Relaxed structures: Ia-3 In2O3(100) on Cmcm CsCuO(100)

1 cell of In2O3(100) on 2 of CsCuO(100), with [010] along [001]; the film is strained by +0.7% and −3.1% in the plane and +1.3% along its normal. The learned potential PET-MAD placed the film on the substrate, for up to three pairs of terminations. DFT then relaxed up to 6 Å on each side of the interface, with the rest of the substrate held and the rest of the film rigid, and the same atoms of each slab alone.

The interface (32 Cs, 32 Cu, 64 In and 128 O atoms), relaxed in r2SCAN+rVV10:
256
Lattice="9.8321 0 0 0 10.2176 0 0 0 60.48" pbc="T T F"
Cs 1.233 2.037 7.468
Cs 6.149 2.037 7.468
Cs 3.693 8.2 7.473
Cs 8.609 8.2 7.473
O 3.677 3.778 7.624
O 8.593 3.778 7.624
Cu 2.45 5.121 7.616
Cu 4.91 5.117 7.616
Cu 7.366 5.121 7.616
Cu 9.826 5.117 7.616
O 1.221 6.461 7.623
O 6.137 6.461 7.623
Cu 0 0.002 10.406
Cu 2.457 0.006 10.406
Cu 4.916 0.002 10.406
Cu 7.373 0.006 10.406
O 1.227 1.343 10.4
O 6.143 1.343 10.4
O 3.684 8.884 10.407
O 8.6 8.884 10.407
Cs 3.691 3.24 10.548
Cs 8.607 3.24 10.548
Cs 1.236 6.99 10.551
Cs 6.153 6.99 10.551
Cs 1.229 1.838 13.507
Cs 6.145 1.838 13.507
O 3.687 3.764 13.507
O 8.603 3.764 13.507
Cu 0 5.109 13.507
Cu 2.458 5.109 13.507
Cu 4.916 5.109 13.507
Cu 7.374 5.109 13.507
O 1.229 6.453 13.507
O 6.145 6.453 13.507
Cs 3.687 8.38 13.507
Cs 8.603 8.38 13.507
Cu 0 0 16.51
Cu 2.458 0 16.51
Cu 4.916 0 16.51
Cu 7.374 0 16.51
O 1.229 1.344 16.51
O 6.145 1.344 16.51
Cs 3.687 3.271 16.51
Cs 8.603 3.271 16.51
Cs 1.229 6.947 16.51
Cs 6.145 6.947 16.51
O 3.687 8.873 16.51
O 8.603 8.873 16.51
Cs 1.229 1.838 19.513
Cs 6.145 1.838 19.513
O 3.687 3.764 19.513
O 8.603 3.764 19.513
Cu 0 5.109 19.513
Cu 2.458 5.109 19.513
Cu 4.916 5.109 19.513
Cu 7.374 5.109 19.513
O 1.229 6.453 19.513
O 6.145 6.453 19.513
Cs 3.687 8.38 19.513
Cs 8.603 8.38 19.513
Cu 0 0 22.517
Cu 2.458 0 22.517
Cu 4.916 0 22.517
Cu 7.374 0 22.517
O 1.229 1.344 22.517
O 6.145 1.344 22.517
Cs 3.687 3.271 22.517
Cs 8.603 3.271 22.517
Cs 1.229 6.947 22.517
Cs 6.145 6.947 22.517
O 3.687 8.873 22.517
O 8.603 8.873 22.517
O 3.662 3.747 25.391
Cu 2.407 5.056 25.392
Cu 4.886 5.084 25.442
O 8.536 3.694 25.496
Cu 7.327 5.036 25.506
Cu 9.771 5.022 25.495
O 1.156 6.36 25.463
O 6.129 6.391 25.483
Cs 3.879 8.362 25.479
Cs 1.008 1.775 25.595
Cs 6.242 1.807 25.564
Cs 8.432 8.156 26.244
Cs 3.639 3.204 28.212
Cs 1.906 6.95 28.301
O 4.058 9.142 28.265
Cu 2.687 0.083 28.428
O 1.384 1.325 28.503
Cu 5.162 0.149 28.94
Cu 0.209 0.076 28.978
Cu 7.58 0.099 29.404
O 8.801 8.989 29.354
O 6.309 1.409 29.673
Cs 8.831 3.652 30.03
O 2.854 4.901 30.335
O 0.141 6.504 30.33
Cs 5.159 7.308 30.528
In 8.94 8.022 31.274
In 6.428 0.863 31.72
In 3.91 3.832 31.658
In 1.519 5.906 31.753
O 4.7 2.107 32.382
O 7.471 7.005 32.443
O 8.154 9.752 32.382
O 3.039 7.349 32.539
O 0.033 4.461 32.588
O 5.419 4.933 32.566
O 7.541 2.198 32.905
O 5.348 9.718 32.899
O 0.329 7.376 32.986
O 2.695 4.609 33.176
In 8.812 5.907 33.777
In 6.824 8.479 33.815
In 6.166 3.466 33.885
In 4.078 6.056 33.914
In 4.162 0.829 34.003
In 8.749 0.834 33.959
In 1.845 8.348 33.98
In 1.176 3.548 34.076
O 0.385 9.686 34.844
O 2.69 2.228 34.855
O 7.623 4.532 34.917
O 5.322 7.46 34.921
O 9.789 2.192 35.239
O 3.077 9.704 35.206
O 5.449 1.913 35.28
O 8.019 7.29 35.3
O 7.454 10.031 35.285
O 4.929 4.66 35.368
O 0.419 5.032 35.356
O 2.63 6.942 35.354
In 1.533 0.849 36.115
In 6.475 5.997 36.14
In 4.002 3.114 36.476
In 8.889 3.772 36.494
In 4.008 8.185 36.492
In 8.897 8.832 36.464
In 6.454 0.863 36.85
In 1.528 5.976 36.863
O 7.994 2.207 37.615
O 3.081 4.638 37.616
O 9.813 7.312 37.616
O 4.897 9.745 37.616
O 2.583 1.863 37.687
O 7.497 4.972 37.689
O 5.4 6.978 37.689
O 0.477 10.088 37.686
O 5.279 2.297 38.06
O 0.368 4.545 38.061
O 2.693 7.406 38.061
O 7.616 9.652 38.059
In 3.988 0.867 39.048
In 8.906 0.867 39.047
In 1.871 3.417 39.048
In 6.789 3.416 39.048
In 3.99 5.975 39.048
In 8.904 5.976 39.048
In 1.19 8.533 39.048
In 6.107 8.535 39.049
O 0.364 2.297 40.036
O 5.285 4.543 40.034
O 7.609 7.406 40.035
O 2.698 9.653 40.036
O 7.501 1.86 40.409
O 2.58 4.974 40.406
O 0.481 6.978 40.408
O 5.395 10.089 40.409
O 3.079 2.207 40.48
O 7.997 4.638 40.479
O 4.897 7.313 40.48
O 9.816 9.745 40.48
In 1.532 0.867 41.278
In 6.447 5.974 41.274
In 8.902 3.083 41.621
In 3.993 3.759 41.617
In 8.902 8.193 41.618
In 3.993 8.867 41.62
In 6.446 0.867 41.964
In 1.531 5.974 41.96
O 0.484 1.869 42.831
O 4.897 2.204 42.758
O 9.813 4.636 42.758
O 5.393 4.979 42.828
O 7.499 6.971 42.829
O 3.078 7.316 42.757
O 7.997 9.747 42.758
O 2.581 10.081 42.83
O 7.609 2.297 43.203
O 2.7 4.544 43.202
O 0.363 7.405 43.202
O 5.284 9.653 43.203
In 3.988 0.867 44.19
In 8.905 0.866 44.19
In 1.191 3.426 44.191
In 6.106 3.425 44.19
In 3.99 5.976 44.189
In 8.905 5.976 44.19
In 1.873 8.525 44.19
In 6.787 8.525 44.19
O 2.693 2.297 45.177
O 7.614 4.545 45.179
O 5.28 7.406 45.178
O 0.369 9.651 45.176
O 5.397 1.869 45.55
O 7.496 10.083 45.548
O 9.813 2.204 45.622
O 4.9 4.636 45.622
O 0.479 4.98 45.551
O 2.585 6.969 45.551
O 7.995 7.316 45.622
O 3.081 9.746 45.621
In 1.531 0.867 46.38
In 6.448 5.976 46.4
In 3.987 3.075 46.747
In 8.908 8.876 46.746
In 8.899 3.718 46.766
In 3.995 8.232 46.767
In 6.448 0.867 47.076
In 1.531 5.975 47.127
O 2.632 1.827 47.871
O 7.976 2.178 47.87
O 4.921 9.772 47.868
O 0.431 10.123 47.87
O 3.063 4.615 48.042
O 7.456 4.92 47.986
O 5.441 7.03 47.988
O 0.003 7.337 48.045
O 5.261 2.299 48.292
O 7.636 9.652 48.292
O 0.381 4.59 48.391
O 2.683 7.36 48.391
In 1.873 3.22 49.263
In 6.73 3.322 49.325
In 8.808 5.937 49.26
In 4.087 6.013 49.263
In 6.169 8.628 49.322
In 1.193 8.733 49.264
In 8.834 0.802 49.416
In 4.063 0.929 49.413
O 0.283 2.31 50.134
O 2.782 9.641 50.135
O 5.31 4.609 50.208
O 7.586 7.338 50.211
O 7.436 1.945 50.678
O 2.995 2.215 50.704
O 0.074 9.738 50.706
O 5.463 10.004 50.674
O 8.169 4.777 51.06
O 4.721 7.166 51.07
In 6.448 5.974 51.239
In 1.537 0.868 51.726
In 8.91 2.904 51.775
In 3.992 9.046 51.774
O 0.369 2.063 52.991
O 2.701 9.889 52.99

The strained slab of Ia-3 In2O3(100) alone (64 In and 96 O atoms), relaxed in r2SCAN+rVV10:
160
Lattice="9.8321 0 0 0 10.2176 0 0 0 35.84" pbc="T T F"
O 2.693 4.768 6.555
O 0.361 7.192 6.555
In 3.982 3.928 7.773
In 1.527 5.979 7.785
In 8.903 8.031 7.773
In 6.442 0.87 8.248
O 4.712 2.056 8.468
O 8.173 9.902 8.467
O 0.078 4.644 8.831
O 2.976 7.314 8.832
O 5.456 4.9 8.866
O 7.43 7.059 8.864
O 7.548 2.209 9.344
O 5.337 9.749 9.344
O 2.802 4.501 9.431
O 0.252 7.456 9.43
In 8.827 5.92 10.119
In 4.059 6.038 10.12
In 6.157 3.52 10.218
In 6.728 8.438 10.217
In 8.791 0.829 10.273
In 4.094 0.911 10.273
In 1.186 3.626 10.273
In 1.868 8.332 10.273
O 2.672 2.244 11.146
O 0.38 9.715 11.146
O 7.628 4.548 11.246
O 5.257 7.41 11.247
O 9.821 2.233 11.496
O 3.064 9.724 11.497
O 5.426 1.924 11.567
O 7.458 10.034 11.566
O 4.915 4.665 11.679
O 0.429 5.019 11.663
O 2.624 6.939 11.664
O 7.97 7.293 11.678
In 1.526 0.87 12.406
In 6.443 5.979 12.458
In 3.987 3.126 12.768
In 8.901 3.771 12.786
In 3.984 8.187 12.787
In 8.897 8.832 12.767
In 6.442 0.87 13.136
In 1.526 5.979 13.156
O 7.989 2.211 13.917
O 3.076 4.642 13.918
O 9.808 7.316 13.917
O 4.893 9.749 13.918
O 2.578 1.867 13.989
O 7.492 4.976 13.99
O 5.395 6.982 13.991
O 0.472 10.092 13.988
O 5.274 2.301 14.362
O 0.363 4.549 14.362
O 2.688 7.41 14.363
O 7.611 9.656 14.361
In 3.983 0.871 15.35
In 8.901 0.871 15.349
In 1.866 3.421 15.35
In 6.784 3.42 15.35
In 3.985 5.979 15.35
In 8.899 5.98 15.35
In 1.185 8.537 15.35
In 6.102 8.539 15.35
O 0.359 2.301 16.338
O 5.28 4.546 16.336
O 7.604 7.41 16.337
O 2.693 9.657 16.338
O 7.496 1.864 16.711
O 2.575 4.978 16.708
O 0.476 6.982 16.709
O 5.39 10.093 16.71
O 3.074 2.211 16.782
O 7.992 4.642 16.781
O 4.892 7.317 16.782
O 9.811 9.749 16.782
In 1.527 0.871 17.58
In 6.442 5.978 17.576
In 8.897 3.087 17.923
In 3.988 3.763 17.918
In 8.897 8.197 17.92
In 3.988 8.871 17.921
In 6.441 0.871 18.266
In 1.526 5.978 18.262
O 0.479 1.873 19.133
O 4.892 2.208 19.059
O 9.809 4.64 19.06
O 5.388 4.983 19.13
O 7.494 6.975 19.131
O 3.073 7.32 19.059
O 7.992 9.751 19.059
O 2.576 10.085 19.132
O 7.604 2.301 19.505
O 2.695 4.548 19.503
O 0.358 7.41 19.504
O 5.279 9.657 19.504
In 3.983 0.871 20.492
In 8.901 0.87 20.492
In 1.186 3.43 20.492
In 6.101 3.429 20.492
In 3.985 5.98 20.491
In 8.9 5.979 20.492
In 1.868 8.529 20.492
In 6.782 8.529 20.491
O 2.688 2.301 21.479
O 7.609 4.549 21.48
O 5.275 7.41 21.48
O 0.364 9.655 21.478
O 7.491 10.087 21.849
O 5.392 1.873 21.851
O 9.808 2.208 21.924
O 4.895 4.64 21.924
O 0.474 4.984 21.852
O 2.58 6.973 21.853
O 7.99 7.32 21.924
O 3.076 9.751 21.923
In 1.526 0.871 22.682
In 6.443 5.98 22.702
In 3.982 3.079 23.049
In 8.903 8.88 23.048
In 8.894 3.722 23.068
In 3.991 8.236 23.069
In 6.443 0.871 23.378
In 1.526 5.979 23.428
O 2.627 1.831 24.173
O 7.971 2.182 24.172
O 4.916 9.776 24.169
O 0.426 10.127 24.172
O 3.058 4.619 24.343
O 7.451 4.924 24.287
O 5.436 7.034 24.289
O 9.831 7.341 24.346
O 5.256 2.303 24.594
O 7.631 9.656 24.593
O 0.376 4.594 24.693
O 2.678 7.364 24.693
In 1.868 3.224 25.565
In 6.725 3.326 25.626
In 8.803 5.941 25.561
In 4.082 6.017 25.564
In 6.164 8.632 25.624
In 1.188 8.737 25.565
In 8.829 0.806 25.718
In 4.058 0.933 25.715
O 0.278 2.314 26.435
O 2.777 9.645 26.436
O 5.305 4.613 26.509
O 7.581 7.342 26.513
O 7.431 1.949 26.98
O 2.99 2.219 27.005
O 0.07 9.742 27.008
O 5.458 10.008 26.975
O 8.164 4.781 27.361
O 4.717 7.17 27.371
In 6.443 5.978 27.541
In 1.532 0.872 28.027
In 8.905 2.908 28.076
In 3.987 9.05 28.076
O 0.364 2.067 29.293
O 2.696 9.893 29.292

The interface (32 Cs, 32 Cu, 64 In and 128 O atoms), relaxed in r2SCAN+rVV10:
256
Lattice="9.8321 0 0 0 10.2176 0 0 0 60.48" pbc="T T F"
Cs 1.233 2.037 7.57
Cs 6.149 2.037 7.57
Cs 3.693 8.2 7.575
Cs 8.609 8.2 7.575
O 3.677 3.778 7.727
O 8.593 3.778 7.727
Cu 2.45 5.121 7.719
Cu 4.91 5.117 7.719
Cu 7.366 5.121 7.719
Cu 9.826 5.117 7.719
O 1.221 6.461 7.726
O 6.137 6.461 7.726
Cu 0 0.002 10.508
Cu 2.457 0.006 10.509
Cu 4.916 0.002 10.508
Cu 7.373 0.006 10.509
O 1.227 1.343 10.502
O 6.143 1.343 10.502
O 3.684 8.884 10.509
O 8.6 8.884 10.509
Cs 3.691 3.24 10.65
Cs 8.607 3.24 10.65
Cs 1.236 6.99 10.654
Cs 6.153 6.99 10.654
Cs 1.229 1.838 13.609
Cs 6.145 1.838 13.609
O 3.687 3.764 13.609
O 8.603 3.764 13.609
Cu 0 5.109 13.609
Cu 2.458 5.109 13.609
Cu 4.916 5.109 13.609
Cu 7.374 5.109 13.609
O 1.229 6.453 13.609
O 6.145 6.453 13.609
Cs 3.687 8.38 13.609
Cs 8.603 8.38 13.609
Cu 0 0 16.613
Cu 2.458 0 16.613
Cu 4.916 0 16.613
Cu 7.374 0 16.613
O 1.229 1.344 16.613
O 6.145 1.344 16.613
Cs 3.687 3.271 16.613
Cs 8.603 3.271 16.613
Cs 1.229 6.947 16.613
Cs 6.145 6.947 16.613
O 3.687 8.873 16.613
O 8.603 8.873 16.613
Cs 1.229 1.838 19.616
Cs 6.145 1.838 19.616
O 3.687 3.764 19.616
O 8.603 3.764 19.616
Cu 0 5.109 19.616
Cu 2.458 5.109 19.616
Cu 4.916 5.109 19.616
Cu 7.374 5.109 19.616
O 1.229 6.453 19.616
O 6.145 6.453 19.616
Cs 3.687 8.38 19.616
Cs 8.603 8.38 19.616
Cu 0 0 22.619
Cu 2.458 0 22.619
Cu 4.916 0 22.619
Cu 7.374 0 22.619
O 1.229 1.344 22.619
O 6.145 1.344 22.619
Cs 3.687 3.271 22.619
Cs 8.603 3.271 22.619
Cs 1.229 6.947 22.619
Cs 6.145 6.947 22.619
O 3.687 8.873 22.619
O 8.603 8.873 22.619
Cs 6.391 1.883 25.549
O 6.229 6.376 25.515
Cs 3.885 8.29 25.544
O 3.732 3.747 25.626
O 8.734 3.763 25.598
Cu 0.088 5.12 25.593
Cu 2.529 5.102 25.587
Cu 4.992 5.062 25.557
Cu 7.471 5.065 25.598
O 1.314 6.461 25.582
Cs 1.214 1.871 25.739
Cs 8.382 8.336 25.73
O 6.276 1.147 28.297
Cu 4.945 10.167 28.299
Cs 1.384 7.008 28.381
O 3.571 8.986 28.35
Cs 4.191 3.327 28.464
Cu 2.484 0.07 28.862
Cu 7.422 10.168 28.942
Cu 0.033 0.053 29.352
O 1.301 1.387 29.379
O 8.644 8.931 29.587
Cs 8.604 3.438 30.061
O 2.91 5.25 30.371
Cs 5.053 8.031 30.836
In 1.692 0.891 31.417
In 1.576 6.092 31.672
In 8.735 8.984 31.702
In 3.828 4.073 31.885
O 0.804 7.919 32.079
O 2.184 2.676 32.279
O 7.176 0.005 32.437
O 0.035 5.033 32.475
O 5.37 5.452 32.498
O 7.947 3.056 32.595
O 3.026 10.003 32.552
O 0.153 0.23 32.719
O 4.946 2.624 32.812
O 7.722 7.575 32.875
O 2.676 5.256 33.257
In 8.352 1.388 33.689
In 6.43 3.905 33.696
In 1.496 9.028 33.825
In 3.703 1.347 33.877
In 1.242 3.77 33.868
In 9.067 6.36 33.898
In 6.591 8.988 34.011
In 4.284 6.287 34.095
O 2.791 7.574 34.83
O 5.141 0.15 34.871
O 0.09 2.32 34.869
O 7.612 5.291 34.892
O 0.091 7.955 35.132
O 2.812 2.836 35.188
O 5.508 7.634 35.225
O 2.389 0.093 35.285
O 7.193 2.529 35.276
O 5.017 4.776 35.306
O 0.462 5.154 35.345
O 7.911 10.033 35.259
In 8.755 3.775 36.089
In 3.912 8.988 36.092
In 6.414 0.979 36.449
In 1.44 1.62 36.418
In 1.454 6.707 36.409
In 6.385 6.031 36.472
In 3.9 3.8 36.776
In 8.871 8.945 36.779
O 0.549 0.064 37.566
O 5.469 2.495 37.566
O 0.053 2.83 37.639
O 7.787 4.835 37.64
O 2.368 5.17 37.566
O 7.285 7.602 37.567
O 2.865 7.945 37.636
O 4.97 9.938 37.637
O 7.667 0.154 38.01
O 2.756 2.402 38.011
O 5.081 5.263 38.012
O 0.172 7.51 38.01
In 4.258 1.274 38.998
In 9.177 1.274 38.998
In 1.46 3.833 38.998
In 6.377 3.832 38.998
In 3.577 6.391 38.998
In 8.495 6.393 38.999
In 1.462 8.942 38.998
In 6.376 8.942 38.999
O 2.751 0.155 39.987
O 7.673 2.4 39.984
O 0.165 5.264 39.986
O 5.085 7.511 39.987
O 5.467 0.064 40.431
O 0.552 2.495 40.43
O 4.967 2.832 40.356
O 2.868 4.835 40.358
O 7.284 5.17 40.43
O 2.372 7.602 40.431
O 7.783 7.946 40.359
O 0.056 9.935 40.36
In 8.835 3.832 41.225
In 3.92 8.942 41.229
In 1.457 0.94 41.571
In 6.38 1.616 41.567
In 1.457 6.05 41.569
In 6.38 6.724 41.57
In 3.919 3.831 41.911
In 8.834 8.942 41.914
O 7.284 0.061 42.708
O 2.369 2.494 42.709
O 5.465 5.173 42.708
O 0.553 7.604 42.708
O 7.781 2.836 42.778
O 0.054 4.829 42.779
O 4.969 7.939 42.781
O 2.871 9.944 42.782
O 0.165 0.154 43.154
O 5.088 2.401 43.152
O 2.751 5.263 43.152
O 7.672 7.511 43.153
In 3.579 1.284 44.141
In 8.493 1.282 44.141
In 1.46 3.833 44.141
In 6.378 3.833 44.14
In 4.261 6.382 44.14
In 9.175 6.383 44.14
In 1.461 8.941 44.14
In 6.376 8.942 44.141
O 5.081 0.155 45.128
O 0.169 2.402 45.129
O 7.667 5.264 45.129
O 2.757 7.509 45.126
O 2.866 2.837 45.501
O 4.972 4.827 45.502
O 0.051 7.94 45.498
O 7.784 9.944 45.5
O 2.368 0.061 45.572
O 7.288 2.494 45.573
O 0.551 5.173 45.573
O 5.468 7.604 45.572
In 8.805 3.826 46.368
In 3.935 8.96 46.365
In 6.401 0.931 46.734
In 1.411 1.576 46.672
In 6.372 6.06 46.705
In 1.476 6.745 46.673
In 3.919 3.8 47.029
In 8.924 9.009 47.043
O 7.373 7.617 47.734
O 5.416 2.463 47.846
O 2.85 7.979 47.846
O 0.661 0.034 47.877
O 9.784 2.753 47.907
O 2.369 5.141 47.917
O 7.73 4.805 48.015
O 5.031 9.921 47.978
O 0.246 7.53 48.216
O 7.714 0.185 48.313
O 2.674 2.397 48.262
O 5.041 5.22 48.292
In 8.613 6.44 49.134
In 3.562 6.487 49.126
In 4.045 1.166 49.198
In 1.327 3.791 49.157
In 6.264 3.814 49.307
In 6.553 8.888 49.286
In 9.35 1.135 49.407
In 1.422 8.838 49.522
O 5.18 7.434 50.012
O 0.17 5.266 50.126
O 7.719 2.365 50.261
O 3.007 10.062 50.379
O 4.857 2.661 50.546
O 7.834 7.657 50.584
O 9.714 9.733 50.566
O 2.414 7.304 50.651
O 0.611 2.592 50.753
In 8.918 3.893 51.173
O 7.05 4.794 51.234
O 5.832 9.79 51.157
In 6.269 1.458 51.359
In 3.951 8.553 51.473
In 6.379 6.744 51.691
O 4.973 7.486 52.902

The strained slab of Ia-3 In2O3(100) alone (64 In and 96 O atoms), relaxed in r2SCAN+rVV10:
160
Lattice="9.8321 0 0 0 10.2176 0 0 0 35.84" pbc="T T F"
O 2.892 5.283 6.6
In 1.489 6.038 7.808
In 3.887 4.194 8.029
In 1.566 1.066 8.095
O 0.799 7.973 8.275
In 8.762 8.888 8.298
O 2.024 2.941 8.358
O 7.228 10.181 8.739
O 5.423 5.448 8.844
O 7.988 3.044 8.949
O 0.026 5.126 8.893
O 2.973 10.111 8.953
O 4.841 2.692 9.114
O 0.125 0.185 9.227
O 7.697 7.528 9.377
O 2.674 5.311 9.481
In 6.437 3.92 9.953
In 8.317 1.413 10.078
In 1.267 3.866 10.188
In 1.566 8.96 10.188
In 3.784 1.385 10.291
In 9.063 6.325 10.346
In 6.513 8.978 10.325
In 4.286 6.277 10.365
O 5.158 0.149 11.226
O 0.124 2.353 11.189
O 2.802 7.545 11.19
O 7.597 5.24 11.275
O 2.802 2.846 11.511
O 0.119 7.962 11.486
O 7.174 2.515 11.634
O 4.988 4.789 11.648
O 5.478 7.628 11.58
O 7.879 10.005 11.59
O 2.42 0.08 11.659
O 0.472 5.144 11.753
In 8.746 3.755 12.44
In 3.922 8.961 12.456
In 6.424 0.967 12.814
In 1.435 1.617 12.752
In 6.364 6.018 12.811
In 1.466 6.701 12.777
In 3.901 3.801 13.118
In 8.866 8.938 13.117
O 0.548 0.053 13.919
O 5.467 2.485 13.919
O 2.367 5.159 13.919
O 7.284 7.592 13.92
O 0.051 2.819 13.992
O 7.786 4.824 13.993
O 2.863 7.934 13.99
O 4.969 9.927 13.991
O 7.665 0.143 14.364
O 2.754 2.391 14.364
O 5.079 5.252 14.365
O 0.17 7.499 14.363
In 4.257 1.263 15.351
In 9.175 1.263 15.352
In 1.458 3.822 15.352
In 6.376 3.822 15.352
In 3.576 6.38 15.352
In 8.493 6.382 15.352
In 1.46 8.931 15.351
In 6.375 8.931 15.352
O 2.75 0.144 16.34
O 7.671 2.389 16.338
O 0.163 5.253 16.339
O 5.084 7.5 16.34
O 4.966 2.821 16.709
O 2.867 4.825 16.711
O 7.781 7.935 16.712
O 0.055 9.925 16.713
O 5.465 0.053 16.784
O 0.551 2.484 16.783
O 7.283 5.16 16.784
O 2.37 7.591 16.784
In 8.833 3.821 17.578
In 3.918 8.931 17.582
In 1.456 0.929 17.924
In 6.379 1.605 17.92
In 1.456 6.039 17.922
In 6.379 6.713 17.923
In 3.917 3.82 18.264
In 8.832 8.931 18.268
O 7.283 0.05 19.061
O 2.368 2.483 19.062
O 7.779 2.825 19.132
O 0.053 4.818 19.133
O 5.464 5.162 19.061
O 0.551 7.594 19.061
O 4.968 7.928 19.134
O 2.87 9.933 19.135
O 0.163 0.144 19.507
O 5.086 2.39 19.505
O 2.749 5.252 19.506
O 7.67 7.5 19.506
In 3.577 1.273 20.494
In 8.492 1.271 20.494
In 1.458 3.822 20.494
In 6.376 3.822 20.493
In 4.259 6.372 20.493
In 9.173 6.372 20.493
In 1.46 8.931 20.494
In 6.375 8.931 20.494
O 5.079 0.144 21.481
O 0.168 2.391 21.482
O 7.666 5.253 21.482
O 2.755 7.498 21.48
O 2.367 0.051 21.925
O 7.286 2.483 21.926
O 2.865 2.826 21.854
O 4.971 4.816 21.855
O 0.549 5.162 21.926
O 5.467 7.593 21.925
O 0.05 7.929 21.852
O 7.783 9.933 21.853
In 8.804 3.815 22.721
In 3.933 8.95 22.718
In 1.41 1.565 23.025
In 1.475 6.734 23.027
In 6.399 0.92 23.088
In 6.371 6.049 23.058
In 3.917 3.789 23.383
In 8.923 8.998 23.396
O 7.372 7.606 24.088
O 0.66 0.023 24.231
O 5.415 2.452 24.199
O 2.848 7.969 24.199
O 9.783 2.743 24.26
O 2.367 5.13 24.27
O 5.03 9.911 24.331
O 7.729 4.795 24.369
O 2.672 2.386 24.615
O 5.039 5.209 24.645
O 0.244 7.52 24.569
O 7.713 0.174 24.666
In 1.326 3.78 25.51
In 8.612 6.429 25.488
In 3.56 6.476 25.479
In 4.043 1.155 25.551
In 6.551 8.877 25.639
In 6.262 3.804 25.661
In 9.349 1.124 25.76
In 1.421 8.827 25.876
O 5.178 7.423 26.365
O 0.169 5.255 26.479
O 7.718 2.355 26.614
O 3.006 10.051 26.732
O 4.856 2.65 26.899
O 7.832 7.646 26.938
O 9.713 9.722 26.92
O 2.413 7.293 27.005
O 0.61 2.581 27.106
In 8.916 3.883 27.526
O 5.831 9.78 27.51
O 7.048 4.783 27.587
In 6.268 1.447 27.712
In 3.949 8.542 27.826
In 6.378 6.733 28.044
O 4.972 7.475 29.255
